Relaxed surfaces of HfZr2O (C2/c)

Miller indices refer to the conventional cell with roughly a = 9.8 Å, b = 5.6 Å, c = 6.1 Å, beta = 122.2°. A slab's termination, or an adsorbate's site, needn't be the most stable one. Unless it was free, the lattice is the bulk crystal's, which may come from another functional.

A (021) slab (16 Hf, 16 O and 32 Zr atoms), relaxed in r2SCAN:
64
Lattice="9.7154 0 0 3.1608 11.7701 0 0 0 24.9087" pbc="T T F"
O 5.522 11.142 7.756
Zr 2.293 1.311 8.471
O 10.48 2.972 8.588
Zr 3.959 7.214 8.638
Zr 7.211 7.228 8.63
O 12.029 8.816 8.555
Zr 5.627 1.378 8.689
Hf 8.911 1.391 8.734
Hf 10.464 7.271 8.694
Hf 3.958 10.378 8.842
Zr 7.13 10.477 8.939
Zr 5.588 4.572 8.972
Zr 8.959 4.565 8.994
Zr 10.533 10.432 9.014
Hf 2.358 4.577 9.105
O 7.326 0.659 10.007
O 8.874 6.565 9.985
Zr 0.812 2.712 11.001
Hf 4.074 2.717 11.022
Zr 7.26 2.723 10.988
Zr 2.41 8.558 10.971
Hf 5.606 8.626 10.972
Zr 8.808 8.605 10.988
O 5.646 4.313 11.203
O 7.223 10.202 11.179
Hf 7.252 5.865 11.35
Zr 2.468 0.04 11.416
Hf 8.857 11.738 11.377
Zr 4.062 5.898 11.462
Zr 10.421 5.884 11.462
Zr 12.064 11.733 11.471
O 2.433 2.024 12.438
O 4.005 7.924 12.471
Zr 2.376 4.051 13.447
Zr 5.732 4.065 13.447
Zr 7.25 9.986 13.437
Zr 3.97 9.908 13.492
Hf 10.457 9.981 13.532
Hf 8.901 4.083 13.559
O 10.508 5.635 13.705
O 12.091 11.516 13.73
Hf 0.832 1.323 13.937
Zr 7.345 1.343 13.921
Zr 4.028 1.391 13.938
Hf 2.364 7.231 13.887
Zr 5.626 7.236 13.908
Zr 8.894 7.225 13.921
O 7.279 3.383 14.924
O 8.828 9.29 14.902
Hf 4.08 5.371 15.804
Zr 7.194 5.383 15.915
Zr 10.565 5.376 15.936
Zr 8.781 11.287 15.895
Zr 12.184 11.241 15.969
Hf 5.641 11.34 16.067
Hf 5.689 2.677 16.215
Hf 7.243 8.557 16.175
Zr 10.526 8.57 16.22
Zr 2.479 2.735 16.27
Zr 8.942 2.72 16.279
O 5.673 6.977 16.321
O 4.125 1.133 16.354
Zr 4.145 8.638 16.437
O 4.077 10.576 17.153

A (021) slab with F added as an adsorbate (1 F, 16 Hf, 16 O and 32 Zr atoms), relaxed in r2SCAN with the first 33 atoms held:
65
Lattice="9.7154 0 0 3.1608 11.7701 0 0 0 24.9087" pbc="T T F"
O 5.522 11.142 6.506
Zr 2.293 1.311 7.221
O 10.48 2.972 7.338
O 12.029 8.816 7.305
Zr 5.627 1.378 7.439
Zr 3.959 7.214 7.388
Zr 7.211 7.228 7.38
Hf 10.464 7.271 7.444
Hf 8.911 1.391 7.484
Hf 3.958 10.378 7.592
Zr 5.588 4.572 7.722
Zr 8.959 4.565 7.744
Zr 7.13 10.477 7.689
Zr 10.533 10.432 7.764
Hf 2.358 4.577 7.855
O 8.874 6.565 8.735
O 7.326 0.659 8.757
Zr 7.26 2.723 9.738
Zr 2.41 8.558 9.721
Hf 5.606 8.626 9.722
Zr 8.808 8.605 9.738
Zr 0.812 2.712 9.751
Hf 4.074 2.717 9.772
O 7.223 10.202 9.929
O 5.646 4.313 9.953
Hf 7.252 5.865 10.1
Hf 8.857 11.738 10.127
Zr 2.468 0.04 10.166
Zr 4.062 5.898 10.212
Zr 10.421 5.884 10.212
Zr 12.064 11.733 10.221
O 2.433 2.024 11.188
O 4.005 7.924 11.221
Zr 2.373 4.048 12.215
Zr 5.738 4.063 12.193
Zr 3.968 9.911 12.244
Zr 7.254 9.983 12.183
Hf 8.904 4.081 12.311
Hf 10.458 9.978 12.281
O 10.507 5.642 12.452
O 12.09 11.513 12.479
Hf 2.359 7.23 12.626
Hf 0.83 1.328 12.712
Zr 7.339 1.332 12.661
Zr 4.03 1.386 12.675
Zr 5.619 7.245 12.654
Zr 8.893 7.227 12.669
O 7.279 3.368 13.67
O 8.826 9.281 13.659
Hf 4.091 5.357 14.527
Zr 7.181 5.388 14.639
Zr 8.781 11.288 14.631
Zr 10.557 5.417 14.656
Zr 12.185 11.246 14.72
Hf 5.639 11.319 14.809
Hf 7.231 8.552 14.918
Hf 5.681 2.686 14.966
Zr 8.896 2.704 15.023
Zr 10.54 8.566 14.969
O 4.126 1.145 15.078
Zr 2.482 2.662 15.056
O 5.652 6.964 15.061
Zr 4.128 8.632 15.202
O 4.074 10.574 15.907
F 10.552 3.554 16.149

A (021) slab with F added as an adsorbate (1 F, 16 Hf, 16 O and 32 Zr atoms), relaxed in r2SCAN with the first 33 atoms held:
65
Lattice="9.7154 0 0 3.1608 11.7701 0 0 0 24.9087" pbc="T T F"
O 5.522 11.142 6.506
Zr 2.293 1.311 7.221
O 10.48 2.972 7.338
O 12.029 8.816 7.305
Zr 5.627 1.378 7.439
Zr 3.959 7.214 7.388
Zr 7.211 7.228 7.38
Hf 10.464 7.271 7.444
Hf 8.911 1.391 7.484
Hf 3.958 10.378 7.592
Zr 5.588 4.572 7.722
Zr 8.959 4.565 7.744
Zr 7.13 10.477 7.689
Zr 10.533 10.432 7.764
Hf 2.358 4.577 7.855
O 8.874 6.565 8.735
O 7.326 0.659 8.757
Zr 7.26 2.723 9.738
Zr 2.41 8.558 9.721
Hf 5.606 8.626 9.722
Zr 8.808 8.605 9.738
Zr 0.812 2.712 9.751
Hf 4.074 2.717 9.772
O 7.223 10.202 9.929
O 5.646 4.313 9.953
Hf 7.252 5.865 10.1
Hf 8.857 11.738 10.127
Zr 2.468 0.04 10.166
Zr 4.062 5.898 10.212
Zr 10.421 5.884 10.212
Zr 12.064 11.733 10.221
O 2.433 2.024 11.188
O 4.005 7.924 11.221
Zr 2.372 4.049 12.2
Zr 5.727 4.068 12.215
Zr 3.973 9.911 12.233
Zr 7.246 9.983 12.185
Hf 8.908 4.092 12.323
Hf 10.458 9.982 12.281
O 10.502 5.637 12.45
O 12.096 11.519 12.474
Hf 2.367 7.23 12.636
Hf 0.842 1.311 12.667
Zr 7.349 1.346 12.697
Zr 4.033 1.384 12.679
Zr 5.623 7.244 12.651
Zr 8.9 7.218 12.677
O 8.829 9.279 13.646
O 7.291 3.399 13.686
Hf 4.06 5.371 14.522
Zr 8.789 11.273 14.628
Zr 7.185 5.409 14.662
Zr 10.632 5.377 14.682
Zr 12.201 11.251 14.71
Hf 5.645 11.347 14.812
Hf 7.245 8.544 14.916
Hf 5.675 2.648 15.015
Zr 2.499 2.734 15.047
Zr 9.016 2.698 15.018
Zr 10.516 8.562 14.98
O 4.14 1.131 15.09
O 5.675 6.978 15.07
Zr 4.144 8.625 15.179
O 4.084 10.562 15.887
F 7.269 3.471 16.197
